Relaxed structures from a DFT study of these cases:
- N on Si's site with added H near the interface of Al2O3 on Si(001)
- N on Si's site near the interface of Al2O3 on Si(001)

They can include metastable forms and reference structures, such as a clean host or a free molecule. Learned potentials proposed many of the starting structures, and made any amorphous part.

A periodic cell (Al54H5NO93Si103, charge -2), relaxed in r2SCAN:
256
Lattice="10.8885 0 0 0 10.8885 0 0.0498 0.3116 31.9149" pbc="T T T"
O 1.432 4.229 0.052
O 4.03 7.092 0.099
Si 8.364 2.582 0.536
Si 0.228 5.29 0.532
Si 5.101 5.917 0.525
Si 6.006 10.425 0.488
Si 7.732 8.753 0.626
Si 10.694 0.45 0.664
Si 2.553 3.176 0.69
Si 3.041 8.254 0.713
Si 6.872 1.329 1.829
Si 1.383 6.955 1.801
Si 6.803 6.965 1.833
Si 9.558 4.158 1.876
Si 9.498 9.691 1.855
Si 1.428 1.54 1.957
Si 4.105 4.328 1.966
Si 4.316 9.671 1.998
Si 5.518 2.827 3.137
Si 2.842 0.145 3.23
Si 8.202 5.582 3.161
Si 0.032 8.31 3.159
Si 8.214 0.124 3.331
Si 0.005 2.847 3.321
Si 2.711 5.648 3.299
Si 5.547 8.26 3.371
Si 6.858 4.197 4.535
Si 1.417 9.659 4.542
Si 4.165 1.527 4.59
Si 1.39 4.237 4.637
Si 9.562 6.95 4.553
Si 9.569 1.481 4.676
Si 4.111 6.941 4.665
Si 6.895 9.633 4.698
Si 5.494 5.536 5.939
Si 0.078 0.11 5.962
Si 5.501 0.145 5.981
Si 2.785 2.865 5.959
Si 8.197 2.87 5.972
Si 0.029 5.606 5.963
Si 2.746 8.318 5.969
Si 8.254 8.272 6.011
Si 1.433 1.484 7.318
Si 4.142 4.211 7.333
Si 9.572 4.227 7.321
Si 1.408 6.948 7.345
Si 6.853 6.893 7.315
Si 9.623 9.647 7.345
Si 4.118 9.661 7.321
Si 6.856 1.504 7.356
Si 2.776 0.121 8.693
Si 8.246 0.124 8.685
Si 0.065 2.858 8.662
Si 5.488 2.868 8.712
Si 2.785 5.572 8.694
Si 8.22 5.565 8.692
Si 0.076 8.307 8.724
Si 5.465 8.254 8.654
Si 4.119 1.491 10.043
Si 9.616 1.501 10.048
Si 9.585 6.933 10.038
Si 6.85 9.605 9.977
Si 1.418 4.21 10.051
Si 6.865 4.225 10.069
Si 4.136 6.911 10.096
Si 1.441 9.654 10.094
Si 5.519 10.995 11.313
Si 0.073 0.132 11.439
Si 2.748 2.819 11.421
Si 8.226 2.85 11.399
Si 0.055 5.59 11.395
Si 8.188 8.257 11.377
Si 5.544 5.579 11.471
Si 2.775 8.276 11.467
Si 7.038 1.257 12.674
Si 4.226 4.084 12.729
Si 9.569 4.248 12.74
Si 4.217 9.665 12.717
Si 9.365 9.796 12.681
Si 1.325 6.961 12.826
Si 1.38 1.51 12.858
Si 6.898 6.963 12.88
N 8.196 10.965 13.26
Si 2.846 5.495 14.013
Si 5.594 2.638 14.12
Si 2.854 10.968 14.084
H 8.456 0.369 14.23
Si 10.819 2.917 14.176
Si 8.268 5.536 14.225
Si 10.704 8.377 14.189
Si 5.589 8.451 14.189
Si 4.147 6.992 15.229
Si 1.488 4.173 15.369
Si 1.386 9.677 15.381
Si 6.87 4.06 15.479
Si 4.186 1.386 15.585
Si 9.495 1.695 15.666
Si 9.531 6.909 15.736
Si 6.795 9.626 15.862
Si 0.489 0.665 16.435
Si 5.604 5.722 16.511
Si 2.248 2.275 16.568
Si 2.646 8.122 16.614
Si 0.514 5.766 16.756
Si 7.966 2.692 17.112
Si 7.841 8.001 17.124
Si 5.63 0.294 17.155
O 1.549 6.998 17.159
O 6.759 6.601 17.488
O 6.941 1.363 17.603
H 4.751 5.134 17.577
O 3.535 8.697 17.817
H 0.294 0.327 17.879
O 2.241 2.353 18.246
O 0.453 5.021 18.226
O 8.14 3.406 18.532
O 8.378 8.589 18.546
O 5.195 0.332 18.817
Al 1.152 3.614 19.239
Al 1.642 0.841 19.287
Al 6.373 6.202 19.272
O 1.531 10.013 19.325
Al 6.982 0.893 19.457
O 2.597 4.699 19.543
Al 3.733 8.277 19.477
O 8.755 0.609 19.643
O 5.428 7.62 19.567
O 0.378 2.057 19.706
O 5.573 4.733 19.743
Al 1.19 6.046 19.735
O 7.957 5.69 19.824
O 2.255 7.469 20.027
Al 8.603 9.644 20.001
O 10.704 7.195 20.109
Al 7.484 3.863 20.173
O 6.554 2.288 20.389
Al 0.863 8.769 20.37
O 2.932 1.016 20.517
Al 4.025 4.49 20.516
O 6.877 10.18 20.468
Al 4.468 11.013 20.479
Al 9.82 1.65 20.616
O 0.408 4.652 20.608
Al 9.094 6.707 20.691
O 4.296 9.321 20.8
O 10.176 9.631 20.811
Al 6.064 8.536 21.071
O 9.047 3.19 21.152
O 8.096 8.159 21.164
O 4.174 3.087 21.58
O 6.112 6.749 21.834
O 5.156 0.751 22.015
O 3.446 5.517 21.968
O 10.582 0.96 22.06
Al 2.918 1.885 22.053
Al 5.843 2.513 22.091
O 6.903 4.097 22.058
Al 10.403 4.492 22.098
O 1.38 9.21 22.126
O 9.082 5.743 22.209
O 1.608 3.08 22.397
Al 10.656 10.056 22.518
Al 4.664 6.506 22.736
O 6.244 9.15 22.831
O 7.353 1.701 22.942
Al 2.192 4.66 22.912
Al 8.216 8.482 22.948
Al 6.673 10.941 22.911
Al 8.326 3.156 22.951
O 0.73 5.619 23.038
Al 7.197 5.649 23.044
O 10.006 8.332 23.21
O 2.206 0.876 23.314
O 3.98 7.976 23.318
O 8.379 10.26 23.291
Al 0.481 1.894 23.433
O 10.091 3.228 23.407
Al 2.431 8.78 23.421
Al 10.917 7.001 23.93
O 5.25 2.756 23.968
O 5.485 5.606 23.991
O 7.701 7.158 24.002
O 7.952 4.387 24.285
Al 4.999 9.187 24.299
O 10.82 10.787 24.267
O 2.977 4.201 24.428
O 5.733 10.845 24.539
O 1.471 7.836 24.581
Al 4.743 4.246 24.691
O 3.173 9.746 24.786
Al 9.19 10.5 24.856
Al 2.08 0.447 25.059
Al 5.044 1.437 25.078
O 1.024 2.096 25.252
O 10.265 6.176 25.352
Al 8.867 5.097 25.567
O 3.413 1.582 25.68
Al 7.414 7.7 25.664
O 5.727 8.308 25.682
O 8.569 9.073 25.733
Al 2.318 3.167 25.81
O 8.6 0.638 26.203
Al 2.022 8.483 26.175
O 4.506 4.371 26.478
O 7.737 6.122 26.47
O 1.417 10.25 26.46
O 5.864 2.032 26.552
O 1.848 4.907 26.606
O 9.864 4.251 26.803
O 3.478 7.459 26.769
Al 0.278 5.778 26.904
Al 3.406 5.726 27.047
Al 7.355 1.392 27.148
O 0.81 7.551 27.179
Al 5.189 8.131 27.433
Al 8.237 9.776 27.384
O 2.758 2.896 27.705
Al 4.731 2.889 27.663
O 7.26 8.319 27.723
Al 0.405 10.884 27.758
Al 9.666 3 27.977
O 9.939 9.748 28.002
O 7.956 2.669 28.161
Al 7.623 6.617 28.188
O 7.05 10.92 28.206
O 10.618 1.548 28.331
O 5.663 6.565 28.277
O 4.68 9.442 28.401
Al 10.661 8.151 28.489
O 9.44 6.921 28.557
O 0.503 5.261 28.68
O 4.439 1.377 28.78
Al 1.903 4.223 28.772
O 3.324 5.295 28.83
Al 2.71 1.57 28.935
O 5.607 3.793 28.947
O 1.807 10.968 28.939
Al 5.458 10.778 29.114
O 7.962 5.246 29.305
Al 5.001 5.411 29.409
Al 7.29 3.653 29.52
Al 9.815 5.43 29.618
O 9.894 3.534 29.672
O 1.644 2.738 29.85
O 0.593 8.593 29.893
Al 10.862 2.108 30.162
Al 1.421 9.962 30.373
O 5.712 10.928 30.836
O 0.409 0.456 31.018
O 5.524 5.554 31.029
O 7.53 3.164 31.144
O 10.288 6.019 31.177
H 8.188 8.685 31.153
H 3.402 2.855 31.518
O 2.631 9.632 31.509
O 9.787 1.997 31.869

A periodic cell (Al54H5NO93Si103, charge -2), relaxed in r2SCAN:
256
Lattice="10.8885 0 0 0 10.8885 0 0.0498 0.3116 31.9149" pbc="T T T"
O 1.462 4.239 0.046
O 4.054 7.096 0.102
Si 8.383 2.584 0.543
Si 0.252 5.295 0.531
Si 5.123 5.919 0.528
Si 6.028 10.431 0.493
Si 7.759 8.76 0.633
Si 10.719 0.448 0.671
Si 2.58 3.186 0.692
Si 3.061 8.256 0.717
Si 6.896 1.335 1.843
Si 1.407 6.958 1.812
Si 6.827 6.969 1.835
Si 9.583 4.164 1.878
Si 9.527 9.691 1.867
Si 1.454 1.547 1.958
Si 4.13 4.334 1.977
Si 4.337 9.677 2.001
Si 2.868 0.154 3.238
Si 5.542 2.838 3.155
Si 8.229 5.59 3.168
Si 0.063 8.315 3.179
Si 8.249 0.129 3.338
Si 0.035 2.855 3.324
Si 2.738 5.655 3.313
Si 5.571 8.266 3.375
Si 4.188 1.534 4.605
Si 1.415 4.243 4.649
Si 6.886 4.212 4.552
Si 9.587 6.956 4.57
Si 1.451 9.669 4.563
Si 9.609 1.486 4.684
Si 4.138 6.951 4.68
Si 6.923 9.641 4.7
Si 0.121 0.127 5.987
Si 5.534 0.153 5.989
Si 2.806 2.872 5.979
Si 8.226 2.868 5.973
Si 0.052 5.606 5.981
Si 5.527 5.558 5.965
Si 2.787 8.333 5.994
Si 8.282 8.289 6.024
Si 4.169 4.218 7.343
Si 9.593 4.212 7.33
Si 6.883 6.926 7.349
Si 4.17 9.678 7.348
Si 1.481 1.489 7.367
Si 6.886 1.511 7.369
Si 1.428 6.963 7.351
Si 9.646 9.672 7.358
Si 2.856 0.136 8.744
Si 8.265 0.139 8.717
Si 0.065 2.839 8.695
Si 5.516 2.873 8.723
Si 2.809 5.587 8.692
Si 8.252 5.569 8.69
Si 0.102 8.332 8.726
Si 5.527 8.31 8.716
Si 1.434 4.212 10.03
Si 9.591 6.965 10.022
Si 4.239 1.482 10.126
Si 9.618 1.482 10.115
Si 6.88 4.243 10.067
Si 4.16 6.94 10.085
Si 6.922 9.649 10.09
Si 1.459 9.689 10.1
Si 0.097 5.644 11.346
Si 2.761 2.812 11.386
Si 8.236 2.897 11.426
Si 8.296 8.293 11.445
Si 5.705 0.198 11.52
Si 5.557 5.61 11.458
Si 2.803 8.303 11.455
Si 0.038 10.943 11.489
Si 4.138 4.181 12.678
Si 9.58 4.35 12.679
Si 4.242 9.696 12.71
Si 1.389 1.49 12.795
Si 1.379 6.949 12.814
Si 6.916 6.984 12.863
Si 9.47 9.704 12.872
Si 7.008 1.645 13.003
Si 10.857 2.981 14.018
Si 2.8 5.504 14.002
Si 10.797 8.262 14.148
Si 2.827 10.951 14.064
Si 5.363 2.844 14.16
Si 8.246 5.55 14.226
Si 5.545 8.415 14.165
N 8.073 1.148 14.299
H 7.709 0.269 14.734
Si 4.082 7.003 15.234
Si 9.338 1.777 15.35
Si 1.438 4.177 15.367
Si 1.36 9.648 15.356
Si 6.765 4.144 15.489
Si 4.072 1.396 15.577
Si 9.527 6.911 15.724
Si 6.698 9.564 15.876
Si 0.253 0.584 16.288
Si 2.068 2.207 16.524
Si 5.558 5.798 16.542
Si 2.601 8.138 16.635
Si 0.477 5.775 16.762
Si 7.863 2.703 17.044
Si 5.556 0.295 17.13
Si 7.843 8.001 17.119
O 1.525 6.991 17.194
O 6.907 1.339 17.539
O 6.75 6.632 17.506
H 4.722 5.207 17.619
H 10.817 0.327 17.724
O 3.51 8.705 17.831
O 2.151 2.283 18.197
O 0.422 4.998 18.218
O 8.149 3.369 18.471
O 8.379 8.59 18.536
O 5.17 0.34 18.8
Al 1.122 3.599 19.229
Al 1.604 0.834 19.298
Al 6.363 6.188 19.279
O 1.421 10.025 19.254
Al 6.962 0.874 19.423
O 2.584 4.661 19.513
Al 3.725 8.25 19.476
O 8.731 0.593 19.625
O 5.408 7.6 19.571
O 0.338 2.048 19.692
O 5.566 4.712 19.729
Al 1.173 6.038 19.713
O 7.955 5.664 19.802
O 2.232 7.465 20.015
Al 8.583 9.633 19.989
Al 7.49 3.84 20.139
O 10.684 7.184 20.085
Al 0.829 8.768 20.34
O 6.548 2.276 20.353
O 6.851 10.16 20.435
O 2.905 0.991 20.509
Al 4.012 4.468 20.495
Al 4.454 11.003 20.464
Al 9.791 1.63 20.608
O 0.404 4.646 20.602
Al 9.081 6.691 20.678
O 4.273 9.313 20.785
O 10.145 9.616 20.811
O 9.031 3.178 21.126
Al 6.05 8.525 21.063
O 8.077 8.141 21.151
O 4.163 3.064 21.557
O 6.101 6.731 21.819
O 3.435 5.499 21.943
O 5.148 0.742 21.994
O 10.576 0.946 22.038
Al 2.905 1.87 22.047
O 6.894 4.083 22.041
Al 5.838 2.502 22.067
Al 10.4 4.482 22.093
O 1.369 9.211 22.099
O 9.074 5.728 22.194
O 1.597 3.063 22.386
Al 10.641 10.046 22.507
Al 4.651 6.489 22.721
O 6.227 9.141 22.816
O 7.348 1.687 22.912
Al 8.313 3.148 22.933
Al 2.184 4.643 22.898
Al 8.21 8.468 22.937
Al 6.66 10.931 22.902
O 0.725 5.605 23.033
Al 7.184 5.636 23.034
O 9.999 8.319 23.199
O 2.201 0.858 23.309
O 3.967 7.963 23.3
O 8.365 10.247 23.274
Al 0.466 1.866 23.431
O 10.078 3.208 23.387
Al 2.422 8.781 23.399
Al 10.913 6.991 23.924
O 5.252 2.744 23.954
O 5.474 5.593 23.975
O 7.688 7.148 23.991
O 10.795 10.8 24.247
O 7.946 4.377 24.272
Al 4.989 9.175 24.29
O 2.978 4.182 24.406
O 5.726 10.837 24.526
O 1.464 7.84 24.563
Al 4.739 4.232 24.681
O 3.175 9.739 24.769
Al 9.17 10.5 24.843
Al 2.098 0.447 25.06
Al 5.051 1.433 25.076
O 1.03 2.088 25.243
O 10.259 6.165 25.342
Al 8.862 5.083 25.56
O 3.421 1.582 25.679
Al 7.41 7.691 25.657
O 5.721 8.299 25.672
O 8.56 9.069 25.716
Al 2.315 3.171 25.807
O 8.587 0.635 26.191
Al 2.019 8.474 26.163
O 1.418 10.245 26.445
O 5.87 2.032 26.547
O 4.499 4.362 26.468
O 7.734 6.111 26.46
O 1.85 4.91 26.57
O 9.863 4.238 26.794
O 3.475 7.454 26.763
Al 0.279 5.765 26.893
Al 3.399 5.72 27.041
Al 7.357 1.39 27.153
O 0.807 7.541 27.162
Al 5.188 8.125 27.428
Al 8.236 9.77 27.372
O 2.751 2.898 27.708
Al 4.732 2.886 27.661
O 7.263 8.308 27.706
Al 0.41 10.876 27.755
Al 9.672 2.995 27.98
O 9.939 9.74 27.982
O 7.961 2.663 28.167
Al 7.627 6.607 28.18
O 7.052 10.911 28.202
O 10.622 1.539 28.33
O 5.665 6.559 28.271
O 4.689 9.437 28.398
O 9.446 6.911 28.546
Al 10.662 8.145 28.474
O 0.511 5.248 28.666
O 4.442 1.372 28.773
Al 1.908 4.212 28.804
O 3.325 5.291 28.826
Al 2.712 1.564 28.934
O 5.61 3.791 28.944
O 1.814 10.96 28.93
Al 5.464 10.773 29.12
O 7.969 5.24 29.301
Al 5.004 5.41 29.409
Al 7.292 3.65 29.527
Al 9.825 5.425 29.617
O 9.908 3.53 29.671
O 1.651 2.725 29.861
O 0.601 8.594 29.87
Al 10.864 2.098 30.171
Al 1.431 9.955 30.371
O 5.729 10.932 30.838
O 0.422 0.448 31.019
O 5.532 5.554 31.026
O 7.55 3.165 31.148
O 10.316 6.018 31.169
H 8.216 8.695 31.158
H 3.43 2.875 31.515
O 2.643 9.621 31.502
O 9.806 1.995 31.87

A periodic cell (Al54H5NO93Si103, charge -2), relaxed in r2SCAN:
256
Lattice="10.8885 0 0 0 10.8885 0 0.0498 0.3116 31.9149" pbc="T T T"
O 1.45 4.242 0.052
O 4.048 7.104 0.103
Si 8.377 2.589 0.542
Si 0.242 5.299 0.532
Si 5.115 5.926 0.527
Si 6.022 10.436 0.495
Si 7.753 8.767 0.636
Si 10.711 0.455 0.67
Si 2.571 3.19 0.692
Si 3.054 8.263 0.716
Si 6.89 1.343 1.843
Si 1.399 6.965 1.809
Si 6.82 6.975 1.835
Si 9.574 4.169 1.879
Si 9.518 9.702 1.87
Si 1.447 1.552 1.959
Si 4.121 4.341 1.975
Si 4.33 9.683 2.001
Si 2.862 0.16 3.238
Si 5.535 2.845 3.152
Si 8.22 5.596 3.167
Si 0.057 8.322 3.175
Si 8.24 0.141 3.343
Si 0.026 2.861 3.323
Si 2.73 5.662 3.311
Si 5.565 8.273 3.375
Si 4.181 1.543 4.602
Si 1.408 4.25 4.645
Si 6.876 4.219 4.55
Si 9.581 6.963 4.564
Si 1.444 9.676 4.56
Si 9.602 1.496 4.689
Si 4.132 6.959 4.678
Si 6.913 9.651 4.702
Si 0.116 0.133 5.986
Si 5.523 0.163 5.99
Si 2.799 2.881 5.974
Si 8.216 2.879 5.975
Si 0.045 5.615 5.974
Si 5.519 5.565 5.963
Si 2.78 8.34 5.99
Si 8.277 8.298 6.015
Si 4.162 4.224 7.341
Si 9.586 4.228 7.327
Si 6.876 6.941 7.337
Si 1.427 6.965 7.345
Si 4.155 9.687 7.349
Si 1.474 1.498 7.364
Si 6.878 1.519 7.368
Si 9.641 9.676 7.353
Si 8.26 0.14 8.709
Si 0.058 2.85 8.688
Si 5.51 2.882 8.722
Si 2.804 5.59 8.692
Si 8.238 5.584 8.681
Si 0.101 8.337 8.719
Si 5.517 8.317 8.709
Si 2.852 0.154 8.751
Si 1.43 4.213 10.029
Si 9.606 6.951 10.01
Si 4.242 1.49 10.134
Si 9.595 1.505 10.101
Si 6.878 4.256 10.057
Si 4.158 6.944 10.081
Si 1.469 9.681 10.095
Si 6.899 9.67 10.082
Si 2.762 2.823 11.386
Si 8.204 2.896 11.421
Si 0.086 5.623 11.358
Si 8.237 8.243 11.396
Si 0.08 0.12 11.454
Si 5.705 0.215 11.538
Si 5.549 5.611 11.454
Si 2.813 8.305 11.461
Si 4.124 4.199 12.683
Si 9.575 4.317 12.685
Si 9.623 9.545 12.742
Si 4.26 9.69 12.713
Si 1.412 1.511 12.823
Si 1.395 6.931 12.799
Si 6.904 6.967 12.881
Si 7.01 1.67 13.066
H 8.739 10.384 13.594
Si 2.815 5.526 14.021
Si 10.863 2.973 14.053
Si 2.846 10.948 14.065
Si 5.33 2.862 14.169
Si 8.245 5.527 14.228
Si 10.855 8.202 14.203
Si 5.588 8.447 14.186
N 8.019 1.336 14.337
Si 4.11 7.03 15.238
Si 9.287 1.758 15.34
Si 1.453 4.184 15.372
Si 1.377 9.665 15.37
Si 6.762 4.133 15.494
Si 4.071 1.396 15.588
Si 9.507 6.89 15.745
Si 6.83 9.637 15.822
Si 0.229 0.58 16.29
Si 2.06 2.2 16.527
Si 5.559 5.793 16.545
Si 2.614 8.143 16.64
Si 0.483 5.772 16.767
Si 5.594 0.293 17.114
Si 7.879 2.708 17.058
Si 7.817 8.017 17.122
O 1.526 6.998 17.178
O 6.737 6.633 17.517
O 6.906 1.361 17.556
H 4.702 5.21 17.611
H 10.834 0.309 17.734
O 3.516 8.705 17.841
O 2.142 2.281 18.199
O 0.43 5.002 18.225
O 8.147 3.381 18.487
O 8.359 8.592 18.546
O 5.188 0.313 18.791
Al 1.12 3.593 19.235
Al 1.602 0.828 19.299
Al 6.36 6.189 19.283
O 1.423 10.018 19.263
Al 6.96 0.878 19.426
O 2.579 4.656 19.525
Al 3.722 8.248 19.487
O 8.727 0.592 19.631
O 5.405 7.599 19.585
O 0.337 2.041 19.702
O 5.561 4.713 19.734
Al 1.17 6.031 19.728
O 7.949 5.666 19.814
O 2.229 7.46 20.018
Al 8.576 9.634 19.999
Al 7.484 3.841 20.147
O 10.681 7.18 20.095
Al 0.824 8.763 20.346
O 6.54 2.275 20.36
O 2.912 0.989 20.501
Al 4.011 4.467 20.502
O 6.848 10.171 20.469
Al 4.461 10.998 20.458
Al 9.787 1.627 20.615
O 0.397 4.638 20.608
Al 9.076 6.692 20.686
O 4.27 9.312 20.796
O 10.142 9.614 20.816
O 9.026 3.176 21.135
Al 6.047 8.522 21.075
O 8.071 8.142 21.159
O 4.161 3.065 21.564
O 6.099 6.728 21.831
O 5.134 0.742 22
O 10.567 0.942 22.048
Al 2.914 1.857 22.047
O 6.89 4.081 22.049
O 3.432 5.498 21.951
Al 5.833 2.5 22.073
Al 10.391 4.481 22.097
O 1.364 9.204 22.104
O 9.069 5.729 22.202
O 1.602 3.054 22.39
Al 10.638 10.04 22.513
Al 4.648 6.487 22.729
O 6.224 9.135 22.827
O 7.341 1.683 22.917
Al 8.309 3.143 22.939
Al 2.182 4.637 22.902
Al 8.205 8.465 22.945
Al 6.655 10.925 22.896
O 0.722 5.599 23.035
Al 7.18 5.634 23.04
O 9.995 8.315 23.203
O 2.196 0.849 23.307
O 3.964 7.961 23.306
O 8.361 10.244 23.282
Al 0.468 1.87 23.427
O 10.076 3.208 23.391
Al 2.418 8.775 23.402
Al 10.909 6.987 23.924
O 5.246 2.743 23.959
O 5.471 5.592 23.986
O 7.687 7.144 23.999
O 7.942 4.373 24.279
Al 4.985 9.172 24.295
O 10.799 10.783 24.256
O 2.971 4.184 24.417
O 5.72 10.834 24.527
O 1.46 7.832 24.566
Al 4.735 4.23 24.686
O 3.165 9.731 24.778
Al 9.17 10.494 24.849
Al 2.083 0.438 25.057
Al 5.043 1.427 25.075
O 1.022 2.084 25.242
O 10.257 6.163 25.345
Al 8.857 5.084 25.562
O 3.411 1.573 25.674
Al 7.405 7.69 25.662
O 5.718 8.299 25.679
O 8.559 9.064 25.726
Al 2.312 3.159 25.806
O 8.586 0.631 26.196
Al 2.016 8.474 26.163
O 5.861 2.025 26.549
O 4.5 4.361 26.473
O 7.732 6.112 26.466
O 1.412 10.243 26.452
O 1.845 4.9 26.592
O 9.858 4.239 26.797
O 3.471 7.452 26.766
Al 0.274 5.767 26.896
Al 3.401 5.719 27.042
Al 7.351 1.387 27.151
O 0.803 7.542 27.166
Al 5.184 8.125 27.433
Al 8.232 9.769 27.378
O 2.752 2.889 27.703
Al 4.729 2.884 27.664
O 7.256 8.31 27.715
Al 0.403 10.877 27.755
Al 9.664 2.995 27.979
O 9.935 9.741 27.991
O 7.953 2.662 28.165
Al 7.622 6.61 28.185
O 7.048 10.912 28.207
O 10.616 1.541 28.33
O 5.659 6.558 28.274
O 4.683 9.436 28.406
Al 10.66 8.146 28.479
O 9.438 6.916 28.554
O 0.502 5.254 28.671
O 4.439 1.372 28.78
Al 1.901 4.215 28.778
O 3.321 5.288 28.826
Al 2.708 1.565 28.934
O 5.606 3.789 28.948
O 1.807 10.963 28.934
Al 5.46 10.773 29.121
O 7.963 5.241 29.304
Al 4.998 5.408 29.41
Al 7.289 3.65 29.525
Al 9.817 5.427 29.618
O 9.897 3.531 29.671
O 1.646 2.733 29.853
O 0.597 8.593 29.878
Al 10.862 2.104 30.166
Al 1.424 9.959 30.372
O 5.725 10.934 30.841
O 0.415 0.453 31.02
O 5.525 5.558 31.028
O 7.541 3.167 31.149
O 10.303 6.02 31.173
H 8.214 8.705 31.162
H 3.42 2.875 31.515
O 2.636 9.631 31.506
O 9.8 2.002 31.873
